Relaxed structures: amorphous Y44Al31Ta25 oxide

A learned potential made each cell by melting and quenching, and DFT then relaxed it at 0 K.

A cell of the glass, with its volume free (Al11O63Ta9Y16), relaxed in r2SCAN+rVV10:
99
Lattice="10.9813 0 0 0 10.9813 0 0 0 10.9813" pbc="T T T"
Ta 9.491 1.15 0.078
O 2.34 6.154 0.061
O 10.76 4.517 0.259
Y 3.27 10.7 0.281
O 5.422 0.491 0.442
O 9.742 10.379 0.37
O 4.61 3.049 0.991
O 7.252 9.716 1.149
O 8.057 1.839 1.224
O 5.82 6.431 1.336
O 0.039 7.303 1.29
O 2.055 8.719 1.445
O 1.835 0.699 1.542
Al 10.28 5.647 1.522
Y 1.421 2.985 1.553
O 10.507 1.779 1.82
O 8.556 5.525 1.754
Y 9.038 8.664 1.849
O 4.469 9.544 1.941
Y 3.993 7.179 2.033
Ta 5.92 10.649 2.119
Al 0.489 0.482 2.713
Ta 4.796 3.072 2.789
Y 8.848 3.242 2.766
O 6.643 3.601 2.838
O 0.021 4.599 2.819
O 10.766 9.827 2.819
O 2.894 2.764 3.141
O 4.423 5.076 3.135
Ta 1.03 8.313 3.131
Y 6.73 5.784 3.238
O 5.341 1.221 3.261
O 2.076 6.599 3.422
O 7.861 7.682 3.491
O 6.979 10.211 3.736
O 10.606 7.22 3.874
O 5.064 7.736 3.896
Al 0.688 5.538 4.178
O 0.677 1.228 4.294
O 2.083 9.274 4.262
O 8.538 2.076 4.581
Al 3.553 4.934 4.641
O 8.3 4.8 4.67
Ta 6.6 8.537 4.8
O 1.913 4.411 4.973
O 4.375 3.459 5.224
Y 2.452 2.16 5.307
Y 6.52 0.73 5.453
Y 9.122 6.723 5.57
Al 8.123 3.409 5.708
O 6.597 6.71 5.748
O 10.915 5.569 5.791
Y 3.441 8.497 5.832
O 5.456 9.699 5.81
O 3.773 6.115 5.884
O 8.204 8.74 5.854
Y 10.15 1.283 6.037
O 6.607 2.794 6.329
O 8.257 0.227 6.621
O 4.249 1.228 6.611
Al 5.278 6.308 6.841
O 10.761 10.322 6.896
O 9.272 3.196 6.997
Y 1.662 5.547 7.01
O 1.737 7.681 6.953
Al 9.094 9.689 7.032
O 1.023 1.947 7.096
Ta 4.957 3.147 7.303
O 10.178 7.948 7.251
O 2.589 10.035 7.296
Al 0.988 9.184 7.543
O 2.993 3.475 7.705
O 4.587 7.663 7.653
O 5.505 4.891 7.796
Al 3.752 0.175 7.972
O 0.689 4.32 8.622
O 8.761 6.097 8.625
O 8.612 9.253 8.687
O 5.335 2.209 8.831
Ta 1.612 2.465 8.823
O 4.916 10.239 8.945
Y 9.398 3.941 8.975
Ta 9.709 7.645 9.076
Al 4.626 8.49 9.133
O 2.731 0.958 9.291
O 0.576 8.951 9.388
O 0.351 6.56 9.652
O 8.062 1.096 9.794
O 10.803 1.99 9.791
O 6.07 8.012 9.948
Y 7.022 10.024 9.936
O 7.623 4.127 10.189
Al 1.159 4.989 10.244
O 3.17 8.594 10.174
O 2.105 3.452 10.503
Y 6.392 2.478 10.72
Y 7.184 6.216 10.705
O 8.819 7.717 10.818
Ta 1.462 7.835 10.755

A cell of the glass, with its volume free (Al11O63Ta9Y16), relaxed in r2SCAN+rVV10:
99
Lattice="10.9178 0 0 0 10.9178 0 0 0 10.9178" pbc="T T T"
O 8.079 1.846 0.02
O 4.021 10.808 0.098
Al 5.061 3.599 0.331
O 7.679 5.667 0.415
O 8.763 8.429 0.401
Al 2.879 1.139 0.491
Y 8.965 3.871 0.545
O 4.562 5.303 0.595
O 3.073 8.436 0.793
O 6.833 10.236 0.753
Al 0.42 1.759 0.945
O 6.084 7.763 0.923
Ta 4.787 9.242 0.906
O 10.108 0.327 1.147
O 1.737 5.859 1.163
Ta 8.186 0.557 1.423
O 0.261 8.372 1.486
O 6.226 3.538 1.657
Al 7.589 8.666 1.722
Al 3.264 5.357 1.787
O 2.01 1.614 1.981
O 10.331 2.755 2.094
Y 6.437 5.879 2.237
Ta 1.851 7.799 2.301
O 3.437 3.868 2.632
O 4.852 9.767 2.685
O 8.442 9.932 2.699
O 3.653 6.757 2.826
O 7.735 1.606 2.873
O 8.357 4.904 3.012
O 4.897 1.647 3.128
Al 6.337 2.647 3.136
O 7.258 7.655 3.111
O 1.911 9.363 3.229
Y 10.585 9.729 3.428
Ta 3.066 2.385 3.737
Al 10.61 2.344 3.758
O 1.101 6.924 3.916
Al 4.878 0.044 3.977
O 10.252 0.721 4.215
O 5.639 5.457 4.205
O 1.265 2.806 4.379
Al 4.356 6.651 4.431
O 9.532 8.047 4.434
O 3.276 0.533 4.621
O 6.882 3.172 4.748
Ta 8.414 4.539 4.814
O 6.396 10.852 4.815
O 9.523 3.031 4.983
Y 7.333 8.818 4.961
O 5.142 8.029 5.147
O 3.652 3.176 5.336
Y 8.228 1.122 5.395
Ta 10.906 7.276 5.441
O 10.015 5.494 5.531
O 3.45 5.829 5.689
O 0.62 9.159 5.827
O 8.81 10.062 6.135
Y 1.597 4.117 6.241
Y 5.354 4.5 6.153
Y 1.964 0.165 6.396
O 7.542 5.193 6.41
O 1.268 6.43 6.795
Al 5.122 8.118 6.892
O 10.859 0.475 7.214
O 9.825 7.675 7.164
O 6.548 8.988 7.183
O 3.424 8.408 7.3
O 1.793 2.258 7.356
O 5.744 2.758 7.434
Ta 10.167 9.62 7.425
O 8.41 1.867 7.486
Ta 2.975 6.493 7.617
O 5.069 6.463 7.686
Y 9.198 5.634 7.912
O 3.343 0.182 8.038
O 0.122 4.332 7.972
O 3.08 4.567 8.061
Y 3.771 2.269 8.417
Y 10.537 2.308 8.461
O 0.788 9.252 8.742
Ta 7.097 2.458 8.776
O 9.191 10.027 9.048
O 7.718 7.085 9.111
Y 7.003 9.643 9.145
O 6.334 0.825 9.209
O 8.614 3.743 9.204
Y 2.953 9.389 9.289
O 2.469 6.888 9.381
O 5.939 3.835 9.752
O 5.06 8.668 9.767
Y 5.782 6.374 9.852
Y 1.154 5.132 10.038
O 10.123 6.001 10.137
O 0.173 3.047 10.58
Al 8.678 6.876 10.57
Y 10.7 9.595 10.65
O 1.348 0.579 10.66
O 3.683 2.577 10.732

A cell of the glass, with its volume free (Al11O63Ta9Y16), relaxed in r2SCAN+rVV10:
99
Lattice="10.8 0 0 0 10.8 0 0 0 10.8" pbc="T T T"
Y 7.021 10.006 0.059
O 4.116 7.023 0.151
Al 9.913 0.783 0.329
O 10.653 9.969 0.278
O 1.832 3.776 0.656
Y 8.675 6.516 0.824
Y 2.113 0.104 1.055
O 8.344 0.747 1.073
O 10.051 4.362 1.096
O 0.091 7.532 1.132
O 0.417 1.519 1.186
O 7.315 4.558 1.446
O 4.785 3.819 1.498
O 6.541 7.212 1.553
Y 2.324 7.351 1.589
Al 10.19 9.02 1.695
O 8.543 8.608 1.88
Ta 5.736 5.648 2.086
O 6.16 10.609 2.119
O 3.284 9.281 2.297
O 3.575 1.205 2.649
Y 0.596 3.134 2.561
Al 7.74 0.83 2.728
O 3.897 6.082 2.746
Al 4.042 2.943 2.847
O 0.234 9.923 2.942
O 9.044 6.046 3.006
Ta 4.697 10.14 3.198
O 9.291 1.933 3.345
O 6.729 2.176 3.344
O 2.545 3.756 3.396
O 1.327 6.276 3.366
Y 8.202 4.021 3.477
O 6.482 5.58 3.761
Y 7.737 7.896 3.83
O 8.405 10.378 3.812
Al 2.767 5.436 3.982
Al 10.5 6.171 3.98
Ta 10.208 0.289 4.173
O 0.905 1.502 4.181
O 5.62 8.802 4.159
O 4.57 3.081 4.609
O 10.56 4.406 4.592
O 5.059 0.492 4.712
O 9.83 7.513 4.874
Y 2.86 1.456 5.105
O 2.973 9.985 5.19
Ta 6.224 2.105 5.264
O 7.435 3.532 5.62
O 3.037 5.713 5.686
O 10.382 10.174 5.798
O 7.319 0.738 6.021
Al 10.527 8.456 6.145
O 1.436 8.017 6.19
O 7.434 8.26 6.229
Y 5.891 9.811 6.225
O 1.946 3.235 6.393
Ta 0.155 3.836 6.471
O 10.141 2.206 6.804
O 5.114 1.963 6.879
Y 4.038 3.976 6.941
O 9.269 4.835 6.861
Ta 2.407 9.62 6.984
O 5.899 5.076 7.064
Al 2.289 6.541 7.089
O 2.52 0.787 7.169
Al 7.555 4.513 7.213
O 0.699 5.703 7.327
O 9.757 7.879 7.677
O 4.202 9.702 7.785
Al 9.758 6.085 7.972
Y 8.095 1.324 8.062
O 7.81 6.171 8.23
Ta 7.696 8.127 8.167
O 0.861 9.896 8.155
O 3.685 5.731 8.289
O 2.575 7.939 8.265
O 7.127 9.968 8.264
Y 0.892 1.347 8.541
Al 5.556 5.959 8.529
O 7.623 3.367 8.552
O 5.728 7.715 8.663
Y 4.419 0.994 8.924
O 0.466 3.583 8.86
O 4.366 3.157 9.184
O 9.694 1.086 9.45
O 10.006 6.059 9.718
Y 0.41 8.249 9.677
Ta 3.955 8.371 9.681
O 6.49 1.179 9.818
O 2.514 0.971 9.98
O 8.388 8.336 9.973
O 5.793 5.272 10.117
Ta 0.451 4.624 10.446
Y 3.581 4.746 10.416
O 1.689 6.099 10.394
O 4.836 9.853 10.387
Y 6.54 3.281 10.459
O 2.326 8.91 10.644

A cell of the glass, with its volume free (Al11O63Ta9Y16), relaxed in r2SCAN+rVV10:
99
Lattice="10.8639 0 0 0 10.8639 0 0 0 10.8639" pbc="T T T"
Ta 6.683 0.018 0.063
Y 10.752 7.074 0.141
O 1.391 5.3 0.233
Al 8.217 5.486 0.207
Al 9.598 0.871 0.302
O 3.965 7.889 0.383
O 4.183 5.22 0.513
Ta 0.363 3.78 0.814
O 9.781 5.095 0.982
O 7.154 6.624 0.983
O 2.61 10.04 1.101
O 9.677 2.47 1.211
Y 5.458 3.54 1.198
O 8.4 10.833 1.272
O 10.858 0.004 1.387
O 5.952 1.218 1.411
O 9.314 8.202 1.42
O 6.282 9.204 1.422
O 1.355 7.555 1.942
Y 2.809 5.624 2.032
O 2.738 1.47 2.128
Al 7.594 7.914 2.162
Al 9.505 9.754 2.24
O 1.425 3.762 2.325
Y 4.179 8.88 2.408
Ta 1.489 0.122 2.633
O 7.192 3.532 2.717
Al 8.802 2.843 2.78
Y 6.949 0.331 3.118
O 4.33 4.174 3.178
O 8.104 9.31 3.353
O 9.769 4.049 3.598
O 7.031 6.916 3.562
O 3.604 7.106 3.649
O 2.334 9.56 3.621
O 10.762 9.71 3.566
O 8.848 1.347 3.698
Ta 0.995 8.015 3.744
O 4.918 10.432 3.687
Y 2.717 2.816 4.028
O 1.003 1.276 4.057
O 1.322 5.969 4.061
Y 6.285 4.933 4.19
O 10.085 7.337 4.171
Ta 10.315 5.399 4.7
O 6.387 0.972 5.12
Y 8.061 7.986 5.226
Y 10.1 0.406 5.274
Ta 3.118 6.412 5.413
O 3.511 1.334 5.451
O 2.764 4.575 5.646
O 1.725 7.887 5.551
Ta 4.841 10.625 5.582
O 5.06 6.17 5.737
O 6.836 3.51 5.787
O 8.812 5.854 5.789
O 5.505 8.844 5.792
O 0.23 4.613 6.172
O 8.887 9.752 6.172
Ta 6.98 1.931 6.67
O 3.36 10.159 6.832
Al 2.389 0.963 6.865
O 8.804 1.561 6.892
O 0.793 0.032 6.983
O 1.418 2.476 7.031
Al 1.851 4.173 7.199
O 5.719 0.371 7.328
O 3.267 7.065 7.26
Ta 5.45 7.384 7.32
O 7.328 7.62 7.378
Y 1.583 8.766 7.684
Y 9.822 5.696 7.906
O 10.436 7.906 7.947
O 3.44 4.114 8.131
O 3.493 1.358 8.314
O 6.24 2.776 8.34
Y 8.907 9.357 8.286
Y 10.609 1.926 8.366
O 1.08 5.215 8.42
Al 4.326 10.492 8.449
O 4.974 8.797 8.508
Al 4.438 2.83 8.705
O 9.162 3.579 8.789
O 5.358 6.242 8.83
O 2.696 10.065 9.326
Al 7.64 3.046 9.479
Y 3.062 5.802 9.498
O 10.045 0.195 9.572
O 8.967 6.434 9.791
O 1.644 7.75 9.822
O 7.349 9.424 9.845
O 5.005 0.043 10.086
O 7.817 1.414 10.147
O 0.934 2.458 10.402
O 4.315 2.688 10.43
Y 5.966 7.712 10.38
Al 2.677 8.892 10.626
Y 2.912 1.112 10.676
O 7.164 4.147 10.707

A cell of the glass, with its volume free (Al12O63Ta9Y15), relaxed in r2SCAN+rVV10:
99
Lattice="10.8034 0 0 0 10.8034 0 0 0 10.8034" pbc="T T T"
O 9.549 7.916 0.257
O 3.275 0.114 0.397
O 6.496 7.813 0.399
Al 4.814 7.028 0.714
Ta 7.439 0.526 0.751
O 4.351 2.825 0.904
Y 0.08 1.646 1.205
O 7.665 2.242 1.418
Y 6.268 4.408 1.413
Y 2.371 9.058 1.44
O 0.219 10.119 1.389
O 8.622 4.697 1.561
O 0.347 6.688 1.695
O 3.347 7.189 1.713
Ta 3.761 1.341 1.805
O 7.986 9.746 1.758
O 5.707 0.543 1.943
Al 7.167 8.088 1.997
O 2.009 2.034 2.261
O 5.834 6.451 2.359
O 8.493 7.243 2.799
O 3.571 10.263 2.944
O 0.425 4.458 3.011
Ta 9.562 5.541 3.064
Y 10.144 8.754 3.081
O 10.205 1.657 3.298
Y 1.98 6.308 3.285
O 6.023 8.798 3.328
Al 1.67 3.328 3.43
O 3.16 4.286 3.394
O 6.128 3.682 3.453
O 1.489 8.564 3.453
Y 8.029 2.504 3.644
Ta 5.336 10.563 3.719
O 4.224 1.708 3.75
Al 5.355 7.207 3.881
Al 4.552 3.426 4.086
O 10.505 6.77 4.334
O 8.684 4.57 4.368
O 3.71 7.195 4.475
O 6.757 0.695 4.565
O 9.963 10.142 4.871
Ta 10.678 1.072 5.135
O 1.307 2.788 5.083
Y 2.504 9.103 5.304
O 1.74 0.352 5.403
O 6.111 6.875 5.419
O 8.994 2.053 5.489
O 4.61 10.46 5.552
O 4.251 3.573 5.791
O 1.847 5.529 5.837
Y 3.218 1.725 6.344
Y 4.083 5.801 6.283
Al 6.293 0.026 6.364
Al 1.196 4.002 6.377
O 7.343 9.418 6.35
Y 10.684 6.529 6.587
Al 7.078 7.674 6.629
O 0.781 8.632 6.712
Y 8.145 3.489 6.88
O 10.371 4.269 6.98
O 10.472 0.978 7.086
O 3.555 7.885 7.132
O 6.51 1.6 7.161
O 8.716 7.34 7.23
Y 9.504 9.714 7.157
O 6.592 4.99 7.3
O 1.93 3.128 7.708
O 5.429 10.293 8.025
O 6.11 7.492 8.209
O 3.986 5.158 8.367
Al 1.375 8.638 8.474
Ta 4.552 8.687 8.498
O 3.819 1.477 8.597
O 0.877 6.922 8.59
O 2.766 9.798 8.594
Al 5.626 1.34 8.685
Y 10.711 2.506 8.714
O 8.603 3.227 8.919
O 0.211 9.984 8.87
Ta 5.785 4.873 8.975
O 8.566 9.411 9.227
O 5.577 3.092 9.303
Al 2.709 0.48 9.546
Y 8.02 7.301 9.615
Y 3.087 3.63 9.746
O 9.742 5.701 9.848
O 1.504 1.646 10.044
O 6.352 0.625 10.111
O 7.3 5.143 10.213
O 4.142 8.178 10.23
O 1.191 8.41 10.44
Al 8.912 4.231 10.453
Ta 0.525 6.471 10.545
Ta 10.089 9.605 10.474
O 1.735 5.085 10.57
O 9.249 0.598 10.776
O 10.315 3.238 10.802
O 4.854 5.413 10.76

A cell of the glass, with its volume free (Al11O63Ta9Y16), relaxed in r2SCAN+rVV10:
99
Lattice="10.7575 0 0 0 10.7575 0 0 0 10.7575" pbc="T T T"
O 2.553 7.351 0.039
Al 1.351 8.692 0.046
Ta 6.815 6.378 0.074
O 10.375 8.522 0.109
Y 6.691 10.326 0.407
O 4.46 9.445 0.466
O 2.042 4.684 0.731
Ta 3.685 5.847 0.692
O 7.079 8.173 0.822
Al 1.024 0.82 1.014
O 5.168 1.261 1.074
O 1.857 9.996 1.15
O 2.501 1.607 1.532
Al 8.873 1.827 1.46
Ta 0.271 4.856 1.486
O 5.476 5.948 1.547
O 8.126 5.88 1.565
O 7.298 2.944 1.793
O 9.614 3.519 1.775
Ta 3.821 10.657 1.808
Y 9.206 7.987 1.916
O 8.109 0.267 2.001
O 10.491 1.1 2.135
O 0.255 6.599 2.13
Al 8.16 4.364 2.563
O 3.289 6.363 2.608
O 5.768 10.076 2.609
Y 5.532 7.92 2.919
O 1.184 3.859 2.969
Al 2.592 2.502 3.074
O 3.469 9.204 3.13
Y 5.745 2.419 3.245
O 3.901 3.728 3.163
O 3.932 1.089 3.43
O 10.547 9.016 3.438
O 7.717 8.553 3.487
Al 7.41 10.344 3.47
Y 1.663 7.842 3.695
O 9.419 4.896 3.905
O 7.017 4.157 4.001
Y 0.069 0.415 4.237
Al 0.044 3.842 4.341
Ta 3.933 5.281 4.381
O 6.66 0.945 4.459
O 1.734 1.894 4.482
O 5.454 6.297 4.566
O 8.742 10.523 4.888
O 9.953 2.423 4.977
Al 8.086 4.956 5.141
Y 4.103 10.37 5.09
O 2.654 6.401 5.165
O 5.426 8.665 5.157
Y 9.286 8.357 5.296
O 1.872 9.675 5.307
O 0.294 7.08 5.37
O 7.902 6.641 5.499
O 0.838 4.408 5.804
Al 7.613 0.687 5.905
O 3.945 4.192 5.905
O 4.197 1.586 6.127
Ta 6.301 7.412 6.326
Y 2.213 2.71 6.446
Al 9.56 2.827 6.636
O 8.524 4.231 6.66
Ta 1.249 6.2 6.79
O 6.264 0.149 6.886
O 7.797 8.618 6.992
O 1 0.846 7.139
O 8.591 1.452 7.111
O 10.434 9.303 7.124
O 5.884 5.836 7.2
Ta 1.536 9.807 7.23
O 2.243 7.699 7.452
O 3.504 10.229 7.499
Ta 4.688 1.166 7.899
O 10.469 6.351 7.928
O 5.603 8.357 7.932
O 2.258 4.83 7.979
Al 6.769 9.707 8.102
O 10.433 3.067 8.171
Y 4.534 4.575 8.187
O 5.762 2.68 8.387
O 3.175 2.236 8.505
Y 9 4.86 8.785
Y 9.552 8.248 8.832
Y 9.66 0.96 8.968
Y 3.883 8.608 9.193
O 1.576 9.438 9.214
O 5.537 10.687 9.22
O 8.13 9.95 9.254
O 8.09 6.834 9.447
Y 1.53 3.413 9.618
O 7.115 4.634 10.039
O 4.956 6.654 9.996
O 0.571 1.506 10.264
O 10.542 4.762 10.405
O 8.276 1.682 10.499
O 4.241 4.231 10.458
Y 6.175 2.78 10.584
